Relaxed structures from a DFT study of the Σ73 (830)[001] symmetric tilt grain boundary in fcc Al

They can include metastable forms and reference structures, such as a clean host or a free molecule. Learned potentials proposed many of the starting structures, and made any amorphous part.

One form of the boundary (Al114), relaxed in r2SCAN:
114
Lattice="3.9947 0 0 -1.9973 17.0652 0 0 0 27.5765" pbc="T T T"
Al -0.999 9.816 0.082
Al 2.996 3.533 0.186
Al 0.999 14.224 0.59
Al 0.999 7.953 0.74
Al 0.999 1.64 0.909
Al -0.999 12.364 1.316
Al 2.996 6.093 1.402
Al 0.999 16.804 1.671
Al 0.999 10.526 2.013
Al 0.999 4.236 2.08
Al -0.999 14.931 2.438
Al -0.999 8.669 2.611
Al 2.996 2.368 2.697
Al 0.999 13.056 3.247
Al 0.999 6.766 3.319
Al 0.999 0.433 3.47
Al 2.996 4.928 3.978
Al -0.999 11.247 3.958
Al 0.999 15.616 4.348
Al 0.999 9.353 4.546
Al 0.999 3.063 4.596
Al -0.999 13.787 5.043
Al 2.996 1.142 5.1
Al 2.996 7.418 5.068
Al 2.996 3.634 6.354
Al 0.999 5.679 6.354
Al -0.999 9.916 6.354
Al 0.999 11.992 6.354
Al -0.999 16.398 6.354
Al 2.996 1.142 7.607
Al 2.996 7.418 7.64
Al -0.999 13.787 7.665
Al 0.999 3.063 8.112
Al 0.999 9.353 8.161
Al 0.999 15.616 8.36
Al 2.996 4.928 8.73
Al -0.999 11.247 8.75
Al 0.999 0.433 9.238
Al 0.999 6.766 9.389
Al 0.999 13.056 9.461
Al 2.996 2.368 10.011
Al -0.999 8.669 10.097
Al -0.999 14.931 10.27
Al 0.999 4.236 10.628
Al 0.999 10.526 10.695
Al 0.999 16.804 11.037
Al 2.996 6.093 11.306
Al -0.999 12.364 11.392
Al 0.999 1.64 11.799
Al 0.999 7.953 11.968
Al 0.999 14.224 12.118
Al 2.996 3.533 12.522
Al -0.999 9.816 12.625
Al -0.999 16.12 12.863
Al 0.999 5.399 13.202
Al 0.999 11.666 13.294
Al 2.996 0.945 13.633
Al 2.996 7.249 13.871
Al -0.999 13.532 13.974
Al 0.999 2.841 14.378
Al 0.999 9.112 14.529
Al 0.999 15.425 14.698
Al 2.996 4.701 15.104
Al -0.999 10.972 15.19
Al 0.999 0.261 15.459
Al 0.999 6.539 15.801
Al 0.999 12.829 15.868
Al 2.996 2.134 16.226
Al 2.996 8.396 16.399
Al -0.999 14.697 16.485
Al 0.999 4.009 17.035
Al 0.999 10.299 17.107
Al 0.999 16.632 17.258
Al 2.996 5.818 17.746
Al -0.999 12.137 17.766
Al 0.999 1.449 18.136
Al 0.999 7.712 18.335
Al 0.999 14.002 18.384
Al 2.996 3.278 18.831
Al -0.999 9.647 18.856
Al -0.999 15.923 18.889
Al 2.996 0.667 20.142
Al 0.999 5.073 20.142
Al 2.996 7.149 20.142
Al 0.999 11.386 20.142
Al -0.999 13.431 20.142
Al -0.999 9.647 21.428
Al -0.999 15.923 21.396
Al 2.996 3.278 21.453
Al 0.999 7.712 21.95
Al 0.999 14.002 21.9
Al 0.999 1.449 22.148
Al 2.996 5.818 22.538
Al -0.999 12.137 22.518
Al 0.999 16.632 23.026
Al 0.999 4.009 23.249
Al 0.999 10.299 23.177
Al -0.999 14.697 23.799
Al 2.996 8.396 23.885
Al 2.996 2.134 24.058
Al 0.999 12.829 24.416
Al 0.999 6.539 24.483
Al 0.999 0.261 24.825
Al -0.999 10.972 25.094
Al 2.996 4.701 25.18
Al 0.999 15.425 25.587
Al 0.999 9.112 25.756
Al 0.999 2.841 25.906
Al -0.999 13.532 26.31
Al 2.996 7.249 26.414
Al 2.996 0.945 26.651
Al 0.999 11.666 26.99
Al 0.999 5.399 27.082
Al -0.999 16.12 27.421

One form of the boundary (Al118), relaxed in r2SCAN:
118
Lattice="3.9947 0 0 -1.9973 17.0652 0 0 0 28.5264" pbc="T T T"
Al 0.999 7.261 0.272
Al 0.999 0.934 0.498
Al -0.999 11.676 0.639
Al 2.996 5.39 1.02
Al 0.999 16.131 1.161
Al 0.999 9.804 1.388
Al 0.999 3.515 1.711
Al -0.999 14.256 1.808
Al 2.996 7.931 2.153
Al 2.996 1.638 2.39
Al 0.999 12.368 2.504
Al 0.999 6.069 2.899
Al -0.999 16.829 3.033
Al -0.999 10.481 3.242
Al 2.996 4.224 3.626
Al 0.999 14.965 3.704
Al 0.999 8.618 4.012
Al 0.999 2.358 4.233
Al -0.999 13.097 4.303
Al 2.996 6.75 4.835
Al 2.996 0.441 4.942
Al 0.999 11.168 5.061
Al 0.999 4.937 5.561
Al -0.999 15.662 5.599
Al -0.999 9.29 5.935
Al 2.996 3.042 6.16
Al 0.999 13.788 6.208
Al 0.999 7.467 6.645
Al 0.999 1.098 6.678
Al -0.999 11.866 6.706
Al 0.999 3.603 7.961
Al 2.996 5.674 7.961
Al 0.999 10.057 7.961
Al -0.999 14.357 7.961
Al 0.999 16.407 7.961
Al 0.999 1.098 9.245
Al -0.999 11.866 9.217
Al 0.999 7.467 9.278
Al 0.999 13.788 9.715
Al 2.996 3.042 9.763
Al -0.999 9.29 9.988
Al -0.999 15.662 10.323
Al 0.999 4.937 10.361
Al 0.999 11.168 10.862
Al 2.996 0.441 10.98
Al 2.996 6.75 11.088
Al -0.999 13.097 11.619
Al 0.999 2.358 11.689
Al 0.999 8.618 11.911
Al 0.999 14.965 12.219
Al 2.996 4.224 12.297
Al -0.999 10.481 12.68
Al -0.999 16.829 12.889
Al 0.999 6.069 13.024
Al 0.999 12.368 13.418
Al 2.996 1.638 13.533
Al 2.996 7.931 13.77
Al -0.999 14.256 14.115
Al 0.999 3.515 14.212
Al 0.999 9.804 14.535
Al 0.999 16.131 14.761
Al 2.996 5.39 14.902
Al -0.999 11.676 15.284
Al 0.999 0.934 15.425
Al 0.999 7.261 15.651
Al 0.999 13.55 15.974
Al 2.996 2.809 16.071
Al -0.999 9.134 16.416
Al -0.999 15.427 16.653
Al 0.999 4.697 16.768
Al 0.999 10.996 17.162
Al 2.996 0.236 17.297
Al 2.996 6.584 17.506
Al -0.999 12.841 17.889
Al 0.999 2.1 17.967
Al 0.999 8.447 18.275
Al 0.999 14.707 18.497
Al 2.996 3.969 18.567
Al -0.999 10.315 19.098
Al -0.999 16.624 19.206
Al 0.999 5.897 19.324
Al 0.999 12.128 19.825
Al 2.996 1.403 19.863
Al 2.996 7.775 20.198
Al -0.999 14.023 20.423
Al 0.999 3.278 20.471
Al 0.999 9.598 20.908
Al 0.999 15.968 20.941
Al 2.996 5.199 20.969
Al 0.999 0.658 22.225
Al 2.996 2.708 22.225
Al 0.999 7.009 22.225
Al -0.999 11.391 22.225
Al 0.999 13.462 22.225
Al 2.996 5.199 23.48
Al 0.999 9.598 23.541
Al 0.999 15.968 23.508
Al 0.999 3.278 23.978
Al -0.999 14.023 24.026
Al 2.996 7.775 24.251
Al 2.996 1.403 24.587
Al 0.999 12.128 24.625
Al 0.999 5.897 25.125
Al -0.999 16.624 25.244
Al -0.999 10.315 25.351
Al 2.996 3.969 25.883
Al 0.999 14.707 25.953
Al 0.999 8.447 26.174
Al 0.999 2.1 26.482
Al -0.999 12.841 26.56
Al 2.996 6.584 26.944
Al 2.996 0.236 27.153
Al 0.999 10.996 27.287
Al 0.999 4.697 27.682
Al -0.999 15.427 27.796
Al -0.999 9.134 28.033
Al 2.996 2.809 28.378
Al 0.999 13.55 28.475

One form of the boundary (Al118), relaxed in r2SCAN:
118
Lattice="3.9947 0 0 -1.9973 17.0652 0 0 0 28.5264" pbc="T T T"
Al 2.996 3.515 0.276
Al 0.999 14.256 0.373
Al 0.999 7.931 0.718
Al 0.999 1.638 0.955
Al -0.999 12.368 1.07
Al 2.996 6.069 1.464
Al 0.999 16.829 1.598
Al 0.999 10.481 1.808
Al 0.999 4.224 2.191
Al -0.999 14.965 2.269
Al -0.999 8.618 2.577
Al 2.996 2.358 2.799
Al 0.999 13.097 2.869
Al 0.999 6.75 3.4
Al 0.999 0.441 3.507
Al -0.999 11.168 3.626
Al 2.996 4.937 4.126
Al 0.999 15.662 4.164
Al 0.999 9.29 4.5
Al 0.999 3.042 4.725
Al -0.999 13.788 4.773
Al 2.996 1.098 5.243
Al 2.996 7.467 5.21
Al 0.999 11.866 5.271
Al 2.996 3.603 6.526
Al 0.999 5.674 6.526
Al -0.999 10.057 6.526
Al 0.999 14.357 6.526
Al -0.999 16.407 6.526
Al 2.996 1.098 7.81
Al 2.996 7.467 7.843
Al 0.999 11.866 7.782
Al 0.999 3.042 8.328
Al -0.999 13.788 8.28
Al 0.999 9.29 8.553
Al 2.996 4.937 8.926
Al 0.999 15.662 8.889
Al -0.999 11.168 9.427
Al 0.999 0.441 9.546
Al 0.999 6.75 9.653
Al 0.999 13.097 10.184
Al 2.996 2.358 10.254
Al -0.999 8.618 10.476
Al -0.999 14.965 10.784
Al 0.999 4.224 10.862
Al 0.999 10.481 11.245
Al 0.999 16.829 11.455
Al 2.996 6.069 11.589
Al -0.999 12.368 11.983
Al 0.999 1.638 12.098
Al 0.999 7.931 12.335
Al 0.999 14.256 12.68
Al 2.996 3.515 12.777
Al -0.999 9.804 13.1
Al -0.999 16.131 13.326
Al 0.999 5.39 13.467
Al 0.999 11.676 13.849
Al 2.996 0.934 13.99
Al 2.996 7.261 14.216
Al -0.999 13.55 14.539
Al 0.999 2.809 14.636
Al 0.999 9.134 14.981
Al 0.999 15.427 15.218
Al 2.996 4.697 15.333
Al -0.999 10.996 15.727
Al 0.999 0.236 15.862
Al 0.999 6.584 16.071
Al 2.996 2.1 16.532
Al 0.999 12.841 16.454
Al 2.996 8.447 16.84
Al 0.999 3.968 17.132
Al -0.999 14.707 17.062
Al 0.999 10.315 17.664
Al 0.999 16.624 17.771
Al 2.996 5.897 17.889
Al 0.999 1.403 18.428
Al -0.999 12.128 18.39
Al 0.999 7.775 18.763
Al 2.996 3.278 19.036
Al 0.999 14.023 18.988
Al 0.999 5.199 19.534
Al -0.999 9.598 19.474
Al -0.999 15.968 19.507
Al 2.996 0.658 20.79
Al 0.999 2.708 20.79
Al 2.996 7.009 20.79
Al 0.999 11.391 20.79
Al -0.999 13.462 20.79
Al 0.999 5.199 22.045
Al -0.999 9.598 22.106
Al -0.999 15.968 22.073
Al 2.996 3.278 22.543
Al 0.999 14.023 22.591
Al 0.999 7.775 22.816
Al 0.999 1.403 23.152
Al -0.999 12.128 23.19
Al 2.996 5.897 23.69
Al 0.999 16.624 23.809
Al 0.999 10.315 23.916
Al 0.999 3.968 24.448
Al -0.999 14.707 24.518
Al 2.996 8.447 24.739
Al 2.996 2.1 25.047
Al 0.999 12.841 25.125
Al 0.999 6.584 25.509
Al 0.999 0.236 25.718
Al -0.999 10.996 25.852
Al 2.996 4.697 26.247
Al 0.999 15.427 26.361
Al 0.999 9.134 26.598
Al 0.999 2.809 26.944
Al -0.999 13.55 27.04
Al 2.996 7.261 27.363
Al 2.996 0.934 27.59
Al 0.999 11.676 27.731
Al 0.999 5.39 28.112
Al -0.999 16.131 28.253
Al -0.999 9.804 28.479

One form of the boundary (Al238), relaxed in r2SCAN:
238
Lattice="7.9893 0 0 1.9973 17.0652 0 0 0 28.7479" pbc="T T T"
Al 1.99 15.826 0.111
Al 6 15.826 0.111
Al 1.997 9.509 0.339
Al 5.993 9.511 0.339
Al 1.998 3.197 0.489
Al 5.993 3.202 0.472
Al 3.995 13.951 0.868
Al 7.989 13.951 0.852
Al 3.995 7.647 1.009
Al 7.99 7.65 1.01
Al 3.988 1.317 1.224
Al 7.996 1.317 1.224
Al 1.992 12.081 1.557
Al 5.997 12.081 1.557
Al 1.997 5.782 1.66
Al 5.992 5.778 1.661
Al 3.995 16.512 1.953
Al 7.99 16.504 2.004
Al 3.995 10.207 2.243
Al 7.99 10.219 2.249
Al 3.992 3.898 2.347
Al 7.994 3.898 2.346
Al 1.965 14.635 2.734
Al 6.025 14.634 2.734
Al 1.997 8.343 2.897
Al 5.992 8.342 2.896
Al 5.993 2.034 3.023
Al 1.999 2.003 3.078
Al 3.996 12.772 3.466
Al 7.99 12.812 3.508
Al 3.996 6.482 3.566
Al 7.989 6.483 3.566
Al 3.992 0.126 3.844
Al 7.993 0.128 3.844
Al 1.991 10.922 4.099
Al 5.999 10.922 4.099
Al 1.997 4.622 4.163
Al 5.993 4.62 4.165
Al 3.995 15.316 4.498
Al 3.995 9.012 4.813
Al 7.991 9.016 4.81
Al 7.989 15.35 4.819
Al 3.993 2.712 4.901
Al 7.992 2.714 4.902
Al 2.024 13.493 5.408
Al 5.966 13.493 5.41
Al 1.996 7.169 5.478
Al 5.995 7.17 5.48
Al 5.992 0.913 5.577
Al 1.996 0.859 5.718
Al 3.994 11.591 6.027
Al 3.997 5.304 6.081
Al 7.988 5.306 6.087
Al 7.99 11.632 6.056
Al 2.338 15.949 6.549
Al 5.651 15.949 6.55
Al 1.998 3.394 6.584
Al 5.992 3.389 6.588
Al 1.987 9.66 6.562
Al 6.003 9.661 6.562
Al 7.989 16.55 7.712
Al 3.971 1.545 7.836
Al 8.015 1.544 7.837
Al 3.997 7.881 7.783
Al 7.988 7.875 7.823
Al 2.001 5.843 7.862
Al 5.99 5.838 7.864
Al 2.022 12.114 7.862
Al 5.968 12.111 7.862
Al 3.994 14.147 8.183
Al 7.988 13.947 8.336
Al 1.996 3.328 9.113
Al 5.992 3.308 9.113
Al 2.009 9.586 9.145
Al 5.979 9.586 9.146
Al 2.089 15.976 9.269
Al 5.9 15.975 9.269
Al 3.996 5.232 9.626
Al 7.988 5.236 9.624
Al 3.994 11.531 9.7
Al 7.989 11.476 9.714
Al 1.997 0.767 9.937
Al 5.991 0.771 10.043
Al 1.999 7.095 10.254
Al 5.988 7.096 10.253
Al 2.005 13.41 10.337
Al 5.984 13.409 10.337
Al 3.994 2.62 10.785
Al 7.989 2.621 10.786
Al 3.994 8.936 10.91
Al 7.989 8.918 10.902
Al 3.995 15.238 11.11
Al 7.989 15.239 11.053
Al 1.997 4.535 11.544
Al 5.992 4.53 11.54
Al 1.996 10.832 11.624
Al 5.992 10.831 11.624
Al 0.007 0.058 11.869
Al 3.986 0.056 11.869
Al 3.995 6.396 12.149
Al 7.988 6.391 12.15
Al 3.994 12.69 12.261
Al 7.989 12.697 12.259
Al 1.997 1.922 12.614
Al 5.991 1.936 12.652
Al 5.993 8.249 12.833
Al 1.995 8.251 12.831
Al 1.989 14.553 12.976
Al 5.999 14.552 12.976
Al 3.993 3.809 13.356
Al 7.991 3.808 13.357
Al 3.995 10.116 13.483
Al 7.99 10.117 13.476
Al 3.994 16.427 13.737
Al 7.989 16.42 13.708
Al 1.996 5.687 14.059
Al 5.992 5.683 14.06
Al 1.995 11.991 14.161
Al 5.993 11.991 14.161
Al 3.986 1.24 14.485
Al 7.996 1.239 14.484
Al 3.993 7.554 14.713
Al 7.989 7.556 14.713
Al 3.994 13.863 14.846
Al 7.989 13.868 14.863
Al 1.997 3.114 15.226
Al 5.992 3.114 15.242
Al 1.997 9.415 15.384
Al 5.992 9.418 15.383
Al 1.991 15.748 15.598
Al 5.999 15.748 15.598
Al 3.99 4.985 15.931
Al 7.994 4.985 15.931
Al 3.994 11.287 16.035
Al 7.989 11.284 16.034
Al 5.992 0.553 16.327
Al 1.996 0.561 16.378
Al 1.997 6.846 16.623
Al 5.991 6.858 16.617
Al 1.993 13.167 16.72
Al 5.995 13.167 16.721
Al 3.961 2.431 17.108
Al 8.022 2.43 17.108
Al 3.994 8.723 17.27
Al 7.989 8.722 17.271
Al 3.994 15.031 17.397
Al 7.988 15.062 17.452
Al 5.991 4.293 17.84
Al 1.997 4.253 17.881
Al 1.997 10.582 17.94
Al 5.991 10.583 17.94
Al 1.993 16.938 18.218
Al 5.995 16.939 18.218
Al 3.987 6.143 18.473
Al 7.995 6.143 18.473
Al 3.993 12.445 18.539
Al 7.989 12.443 18.537
Al 5.991 1.749 18.872
Al 1.997 1.716 19.193
Al 1.996 8.049 19.184
Al 5.992 8.053 19.187
Al 1.994 14.351 19.276
Al 5.993 14.353 19.275
Al 4.02 3.572 19.784
Al 7.963 3.572 19.782
Al 3.992 9.895 19.854
Al 7.991 9.896 19.852
Al 3.995 16.152 19.951
Al 7.99 16.206 20.092
Al 1.997 5.433 20.43
Al 5.992 5.474 20.4
Al 1.998 11.759 20.461
Al 5.99 11.761 20.455
Al 4.336 1.116 20.924
Al 7.648 1.116 20.923
Al 3.984 7.404 20.936
Al 7.999 7.405 20.936
Al 3.994 13.676 20.962
Al 7.989 13.671 20.958
Al 1.998 0.515 22.086
Al 4.019 4.954 22.236
Al 7.965 4.951 22.236
Al 1.998 9.19 22.197
Al 5.99 9.184 22.157
Al 3.997 11.227 22.238
Al 7.985 11.222 22.236
Al 1.972 15.521 22.211
Al 6.015 15.52 22.21
Al 5.992 2.918 22.557
Al 1.998 3.119 22.71
Al 4.007 7.48 23.52
Al 7.978 7.479 23.519
Al 7.99 13.737 23.487
Al 3.995 13.758 23.487
Al 4.087 1.09 23.643
Al 7.897 1.09 23.643
Al 1.999 11.829 23.997
Al 5.99 11.834 24
Al 5.992 5.534 24.074
Al 1.998 5.589 24.088
Al 7.99 16.299 24.311
Al 3.996 16.294 24.417
Al 3.998 9.969 24.627
Al 7.987 9.97 24.628
Al 4.003 3.656 24.711
Al 7.981 3.655 24.711
Al 1.997 14.444 25.16
Al 5.992 14.445 25.159
Al 1.998 8.147 25.276
Al 5.993 8.129 25.284
Al 1.998 1.826 25.427
Al 5.992 1.827 25.484
Al 3.995 12.535 25.914
Al 7.99 12.531 25.918
Al 3.994 6.234 25.998
Al 7.991 6.233 25.998
Al 1.99 17.007 26.243
Al 6 17.009 26.243
Al 1.999 10.674 26.524
Al 5.992 10.67 26.523
Al 1.997 4.368 26.633
Al 5.992 4.375 26.635
Al 3.995 15.129 27.026
Al 7.989 15.143 26.988
Al 3.994 8.816 27.207
Al 7.991 8.814 27.205
Al 3.988 2.513 27.35
Al 7.998 2.512 27.35
Al 1.996 13.257 27.731
Al 5.994 13.256 27.73
Al 1.997 6.948 27.85
Al 5.992 6.949 27.857
Al 1.997 0.645 28.082
Al 5.992 0.638 28.111
Al 3.995 11.382 28.434
Al 7.99 11.378 28.433
Al 3.994 5.074 28.535
Al 7.992 5.075 28.535

One form of the boundary (Al120), relaxed in r2SCAN:
120
Lattice="3.9947 0 0 -1.9973 17.0652 0 0 0 28.9537" pbc="T T T"
Al 0.999 7.255 0.272
Al 0.999 0.942 0.489
Al -0.999 11.727 0.641
Al 2.996 5.365 1.001
Al 0.999 16.155 1.166
Al 0.999 9.838 1.36
Al 0.999 3.499 1.703
Al -0.999 14.297 1.83
Al 2.996 7.947 2.107
Al 2.996 1.642 2.404
Al 0.999 12.425 2.509
Al 0.999 6.057 2.85
Al -0.999 16.851 3.068
Al -0.999 10.546 3.191
Al 2.996 4.209 3.625
Al 0.999 15 3.747
Al 0.999 8.654 3.934
Al 0.999 2.353 4.267
Al -0.999 13.136 4.347
Al 2.996 6.757 4.702
Al 2.996 0.467 4.998
Al 0.999 11.229 5.071
Al 0.999 4.921 5.535
Al -0.999 9.377 5.728
Al -0.999 15.694 5.669
Al 2.996 3.067 6.223
Al 0.999 13.822 6.271
Al 0.999 7.435 6.499
Al 0.999 1.127 6.764
Al -0.999 11.892 6.782
Al 2.996 8.213 8.045
Al 0.999 16.415 8.041
Al 0.999 3.629 8.055
Al 0.999 10.208 8.065
Al -0.999 14.375 8.063
Al 2.996 5.539 8.614
Al -0.999 11.888 9.338
Al 0.999 1.096 9.357
Al 0.999 7.44 9.602
Al 2.996 2.994 9.932
Al 0.999 13.805 9.851
Al -0.999 9.366 10.38
Al -0.999 15.665 10.465
Al 0.999 4.878 10.603
Al 0.999 11.205 11.043
Al 2.996 0.426 11.13
Al 2.996 6.719 11.397
Al -0.999 13.113 11.778
Al 0.999 2.314 11.864
Al 0.999 8.619 12.168
Al 0.999 14.968 12.384
Al 2.996 4.166 12.525
Al -0.999 10.519 12.924
Al -0.999 16.815 13.07
Al 0.999 6.028 13.252
Al 0.999 12.396 13.609
Al 2.996 1.606 13.732
Al 2.996 7.914 13.995
Al -0.999 14.266 14.305
Al 0.999 3.47 14.423
Al 0.999 9.81 14.748
Al 0.999 16.124 14.966
Al 2.996 5.338 15.118
Al -0.999 11.7 15.478
Al 0.999 0.91 15.643
Al 0.999 7.228 15.837
Al 0.999 13.566 16.18
Al 2.996 2.768 16.307
Al -0.999 9.119 16.584
Al -0.999 15.423 16.88
Al 0.999 4.64 16.986
Al 0.999 11.008 17.327
Al 2.996 0.214 17.544
Al 2.996 6.52 17.668
Al -0.999 12.857 18.101
Al 0.999 2.065 18.224
Al 0.999 8.411 18.411
Al 0.999 14.712 18.744
Al 2.996 3.929 18.824
Al -0.999 10.309 19.179
Al 0.999 5.837 19.548
Al -0.999 16.599 19.475
Al 0.999 12.144 20.012
Al 2.996 1.371 20.146
Al 2.996 7.688 20.205
Al 0.999 3.243 20.748
Al -0.999 13.998 20.7
Al 0.999 9.63 20.976
Al 0.999 15.938 21.241
Al 2.996 5.173 21.258
Al 0.999 0.65 22.518
Al 2.996 2.69 22.54
Al 0.999 6.857 22.542
Al -0.999 8.852 22.521
Al 0.999 13.436 22.532
Al -0.999 11.526 23.091
Al 2.996 5.177 23.814
Al 0.999 15.969 23.834
Al 0.999 9.625 24.079
Al 0.999 3.26 24.328
Al -0.999 14.071 24.409
Al 2.996 1.4 24.942
Al 2.996 7.699 24.857
Al 0.999 12.187 25.08
Al 0.999 5.86 25.52
Al -0.999 16.639 25.607
Al -0.999 10.347 25.874
Al 2.996 3.953 26.255
Al 0.999 14.751 26.341
Al 0.999 8.446 26.645
Al 0.999 2.097 26.861
Al -0.999 12.899 27.002
Al 2.996 6.546 27.401
Al 2.996 0.251 27.546
Al 0.999 11.038 27.729
Al 0.999 4.669 28.086
Al -0.999 15.459 28.209
Al -0.999 9.151 28.472
Al 2.996 2.799 28.781
Al 0.999 13.595 28.9

One form of the boundary (Al118), relaxed in r2SCAN:
118
Lattice="3.9947 0 0 -1.9973 17.0652 0 0 0 28.5264" pbc="T T T"
Al 0.999 7.261 0.006
Al 0.999 0.934 0.232
Al -0.999 11.676 0.373
Al 2.996 5.39 0.755
Al 0.999 16.131 0.896
Al 0.999 9.804 1.122
Al 0.999 3.515 1.445
Al -0.999 14.256 1.542
Al 2.996 7.931 1.887
Al 2.996 1.638 2.124
Al 0.999 12.368 2.239
Al 0.999 6.069 2.633
Al -0.999 16.829 2.767
Al -0.999 10.481 2.977
Al 2.996 4.224 3.36
Al 0.999 14.965 3.438
Al 0.999 8.618 3.746
Al 0.999 2.358 3.968
Al -0.999 13.097 4.038
Al 2.996 6.75 4.569
Al 2.996 0.441 4.676
Al 0.999 11.168 4.795
Al 0.999 4.937 5.296
Al -0.999 15.662 5.333
Al -0.999 9.29 5.669
Al 2.996 3.042 5.894
Al 0.999 13.788 5.942
Al 0.999 1.098 6.412
Al 0.999 7.467 6.379
Al -0.999 11.866 6.44
Al 0.999 3.603 7.696
Al 2.996 5.674 7.696
Al 0.999 10.057 7.696
Al -0.999 14.357 7.696
Al 0.999 16.407 7.696
Al 0.999 1.098 8.979
Al 0.999 7.467 9.012
Al -0.999 11.866 8.951
Al 0.999 13.788 9.449
Al 2.996 3.042 9.497
Al -0.999 9.29 9.722
Al 0.999 4.937 10.095
Al -0.999 15.662 10.058
Al 0.999 11.168 10.596
Al 2.996 0.441 10.715
Al 2.996 6.75 10.822
Al 0.999 2.358 11.423
Al -0.999 13.097 11.353
Al 0.999 8.618 11.645
Al 2.996 4.224 12.031
Al 0.999 14.965 11.953
Al -0.999 10.481 12.414
Al -0.999 16.829 12.624
Al 0.999 6.069 12.758
Al 0.999 12.368 13.152
Al 2.996 1.638 13.267
Al 2.996 7.931 13.504
Al -0.999 14.256 13.849
Al 0.999 3.515 13.946
Al 0.999 9.804 14.269
Al 0.999 16.131 14.496
Al 2.996 5.39 14.637
Al -0.999 11.676 15.018
Al 0.999 0.934 15.159
Al 0.999 7.261 15.385
Al 0.999 13.55 15.708
Al 2.996 2.809 15.805
Al -0.999 9.134 16.15
Al -0.999 15.427 16.388
Al 0.999 4.697 16.502
Al 0.999 10.996 16.896
Al 2.996 0.236 17.031
Al 2.996 6.584 17.24
Al -0.999 12.841 17.623
Al 0.999 2.1 17.701
Al 0.999 8.447 18.009
Al 0.999 14.707 18.231
Al 2.996 3.968 18.301
Al -0.999 10.315 18.833
Al -0.999 16.624 18.94
Al 0.999 5.897 19.058
Al 2.996 1.403 19.597
Al 0.999 12.128 19.559
Al 2.996 7.775 19.932
Al 0.999 3.278 20.205
Al -0.999 14.023 20.158
Al 0.999 9.598 20.643
Al 2.996 5.199 20.703
Al 0.999 15.968 20.676
Al 0.999 0.658 21.959
Al 2.996 2.708 21.959
Al 0.999 7.009 21.959
Al -0.999 11.391 21.959
Al 0.999 13.462 21.959
Al 2.996 5.199 23.214
Al 0.999 15.968 23.242
Al 0.999 9.598 23.275
Al 0.999 3.278 23.712
Al -0.999 14.023 23.76
Al 2.996 7.775 23.985
Al 2.996 1.403 24.321
Al 0.999 12.128 24.359
Al 0.999 5.897 24.859
Al -0.999 16.624 24.978
Al -0.999 10.315 25.085
Al 2.996 3.968 25.617
Al 0.999 14.707 25.687
Al 0.999 8.447 25.908
Al 0.999 2.1 26.216
Al -0.999 12.841 26.294
Al 2.996 6.584 26.678
Al 2.996 0.236 26.887
Al 0.999 10.996 27.021
Al 0.999 4.697 27.416
Al -0.999 15.427 27.53
Al -0.999 9.134 27.768
Al 2.996 2.809 28.113
Al 0.999 13.55 28.209

The cleaved cell (Al118), relaxed in r2SCAN:
118
Lattice="3.9947 0 0 -1.9973 17.0652 0 0 0 41.5264" pbc="T T F"
Al -0.998 14.606 6.945
Al 0.999 3.87 7.156
Al 0.999 10.17 7.41
Al 0.999 16.423 7.488
Al 2.997 5.679 7.705
Al -0.998 12.016 7.895
Al 0.999 1.272 8.1
Al 0.999 7.587 8.337
Al 0.999 13.861 8.711
Al 2.997 3.118 8.92
Al -0.998 9.43 9.177
Al -0.998 15.748 9.429
Al 0.999 5.005 9.646
Al 0.999 11.314 9.88
Al 2.997 0.548 10.039
Al 2.997 6.866 10.274
Al -0.998 13.147 10.566
Al 0.999 2.389 10.764
Al 0.999 8.691 11.031
Al 0.999 14.995 11.282
Al 2.997 4.252 11.486
Al -0.998 10.555 11.754
Al -0.998 16.872 11.961
Al 0.999 6.138 12.204
Al 0.999 12.43 12.459
Al 2.997 1.674 12.651
Al 2.997 8.004 12.935
Al -0.998 14.295 13.178
Al 0.999 3.555 13.364
Al 0.999 9.875 13.652
Al 0.999 16.169 13.846
Al 2.997 5.447 14.06
Al -0.998 11.742 14.359
Al 0.999 0.974 14.526
Al 0.999 7.325 14.805
Al 0.999 13.603 15.047
Al 2.997 2.858 15.195
Al -0.998 9.2 15.541
Al -0.998 15.474 15.727
Al 0.999 4.754 15.91
Al 0.999 11.054 16.259
Al 2.997 0.269 16.402
Al 2.997 6.639 16.672
Al -0.998 12.898 16.997
Al 0.999 2.143 17.096
Al 0.999 8.507 17.434
Al 0.999 14.762 17.602
Al 2.997 4.02 17.7
Al -0.998 10.359 18.209
Al -0.998 16.657 18.315
Al 0.999 5.951 18.478
Al 0.999 12.174 18.9
Al 2.997 1.425 18.957
Al 2.997 7.833 19.358
Al -0.998 14.076 19.532
Al 0.999 3.307 19.6
Al 2.997 5.23 20.109
Al 0.999 9.687 20.072
Al 0.999 16.011 20.079
Al 2.997 2.666 21.349
Al 0.999 13.413 21.335
Al 0.999 6.987 21.381
Al 0.999 0.619 21.508
Al -0.998 11.351 21.634
Al 2.997 5.13 22.619
Al 0.999 9.511 22.713
Al 0.999 15.869 22.656
Al 0.999 3.207 23.117
Al -0.998 13.946 23.179
Al 2.997 7.701 23.409
Al 2.997 1.325 23.724
Al 0.999 12.07 23.778
Al 0.999 5.831 24.249
Al -0.998 16.544 24.386
Al -0.998 10.255 24.505
Al 2.997 3.882 25.006
Al 0.999 14.622 25.103
Al 0.999 8.381 25.325
Al 0.999 2.016 25.624
Al -0.998 12.776 25.739
Al 2.997 6.51 26.082
Al 2.997 0.148 26.302
Al 0.999 10.933 26.452
Al 0.999 4.612 26.815
Al -0.998 15.342 26.971
Al -0.998 9.069 27.193
Al 2.997 2.72 27.519
Al 0.999 13.473 27.653
Al 0.999 7.185 27.931
Al 0.999 0.83 28.172
Al -0.998 11.608 28.342
Al 2.997 5.298 28.666
Al 0.999 16.029 28.86
Al 0.999 9.739 29.072
Al 0.999 3.422 29.368
Al -0.998 14.164 29.547
Al 2.997 7.857 29.813
Al 2.997 1.525 30.06
Al 0.999 12.292 30.24
Al 0.999 5.988 30.544
Al -0.998 16.732 30.759
Al -0.998 10.436 30.969
Al 2.997 4.156 31.296
Al 0.999 14.89 31.479
Al 0.999 8.603 31.678
Al 0.999 2.285 31.907
Al -0.998 13.03 32.095
Al 2.997 6.725 32.402
Al 2.997 0.388 32.608
Al 0.999 11.139 32.817
Al 0.999 4.876 33.221
Al -0.998 15.606 33.415
Al -0.998 9.295 33.665
Al 2.997 2.949 33.838
Al 0.999 13.69 34.026
Al 0.999 7.46 34.161
Al 0.999 1.125 34.377
Al -0.998 11.877 34.581
